Relaxed structures from a DFT study of the aqueous cleavage of the Si-O bond of Si(CH3)2(OH)-OSi(OH)3 (a cluster model of a low-k organosilicate) by water (helped by H3PO4); 3 further explicit waters

They can include metastable forms and fragments. Learned potentials proposed many of the starting structures.

The reactants' complex (2 C, 21 H, 13 O, 1 P and 2 Si atoms, singlet), relaxed in B3LYP-D4 in a continuum of water:
39
pbc="F F F"
C -0.843 -2.789 -2.236
Si -1.086 -2.358 -0.453
C -1.897 -3.679 0.555
O -2.031 -0.996 -0.287
O 0.399 -2.03 0.212
Si 1.501 -0.973 0.733
O 0.925 -0.078 1.977
O 2.867 -1.727 1.227
O 1.944 -0.046 -0.543
O -1.169 2.655 0.996
O -1.113 2.114 -3.682
P -0.317 1.807 -2.476
O 0.601 0.548 -2.728
O -1.184 1.45 -1.215
O 0.601 3.023 -2.074
O -1.746 0.211 2.147
O 1.395 2.636 2.064
O 2.511 2.545 -0.344
H -0.183 -3.666 -2.333
H -1.807 -3.028 -2.714
H -0.384 -1.95 -2.781
H -1.286 -4.596 0.551
H -2.89 -3.926 0.147
H -2.022 -3.352 1.599
H -1.755 -0.175 -0.755
H -0.061 -0.003 2.102
H 2.836 -2.263 2.034
H 2.225 2.74 0.588
H -1.112 2.012 -0.338
H -0.264 2.808 1.355
H 2.297 0.875 -0.408
H 1.099 0.225 -1.918
H -1.506 1.903 1.534
H -2.033 -0.292 1.346
H -2.271 -0.121 2.891
H 1.344 1.661 2.204
H 1.7 3.024 2.898
H 1.335 2.855 -1.401
H 3.38 2.954 -0.475

The products' complex (2 C, 21 H, 13 O, 1 P and 2 Si atoms, singlet), relaxed in B3LYP-D4 in a continuum of water:
39
pbc="F F F"
C 1.854 -0.864 2.58
Si 1.266 -1.767 1.075
C 1.655 -3.575 1.042
O 1.92 -1.13 -0.317
O 0.493 0.656 -3.383
Si -0.134 1.449 -2.113
O -0.399 2.987 -2.555
O 0.926 1.349 -0.854
O -1.58 0.795 -1.639
O -0.538 4.566 -0.374
O -2.347 2.622 2.826
P -1.659 1.726 1.728
O -2.701 1.644 0.556
O -0.366 2.345 1.318
O -1.527 0.317 2.383
O -1.493 -1.876 -1.41
O -0.392 -1.518 1.033
O 0.891 -1.956 -2.709
H 2.94 -0.994 2.708
H 1.353 -1.243 3.485
H 1.642 0.214 2.495
H 2.744 -3.74 1.035
H 1.23 -4.049 0.142
H 1.235 -4.079 1.927
H 1.677 -0.19 -0.509
H -0.445 3.654 -1.817
H 0.577 1.684 0.01
H 1.418 -1.818 -1.884
H -0.455 3.879 0.326
H 0.231 5.143 -0.255
H -1.631 -0.198 -1.571
H -2.319 1.317 -0.325
H -3.191 2.297 3.188
H -0.733 -2.117 -1.994
H -2.231 -2.458 -1.644
H -0.87 -1.724 0.188
H 1.362 -2.618 -3.238
H 0.676 -0.311 -3.271
H -1.079 -0.418 1.818

An intermediate (2 C, 21 H, 13 O, 1 P and 2 Si atoms, singlet), relaxed in B3LYP-D4 in a continuum of water:
39
pbc="F F F"
C 0.839 2.166 0.396
Si 0.152 1.148 -1.003
C -1.089 1.731 -2.253
O 0.614 -0.441 -1.154
O -1.328 0.589 0.229
Si -2.947 0.183 0.129
O -3.895 1.461 -0.206
O -3.154 -0.933 -1.035
O -3.339 -0.32 1.629
O 3.945 1.058 -1.075
O -0.709 -0.381 2.463
P 0.216 -1.562 2.687
O 0.092 -2.051 4.209
O 1.675 -1.326 2.448
O -0.329 -2.829 1.894
O -0.974 -2.499 -0.654
O 1.672 1.734 -2.162
O 2.868 -1.163 0.091
H 0.073 2.882 0.734
H 1.745 2.724 0.126
H 1.072 1.512 1.251
H -1.74 0.898 -2.56
H -1.728 2.512 -1.812
H -0.618 2.144 -3.156
H -0.821 -2.202 4.508
H -4.008 1.743 -1.127
H -2.471 -1.649 -1.027
H 3.247 -2.028 -0.125
H 4.26 1.707 -0.427
H -0.753 -3.271 -1.196
H -2.565 -0.5 2.208
H -0.941 0.237 1.125
H 3.669 0.268 -0.548
H -0.344 -1.772 -0.923
H 1.493 -0.717 -0.776
H 2.585 1.518 -1.775
H 1.662 1.366 -3.062
H -0.58 -2.689 0.931
H 2.455 -1.253 0.997
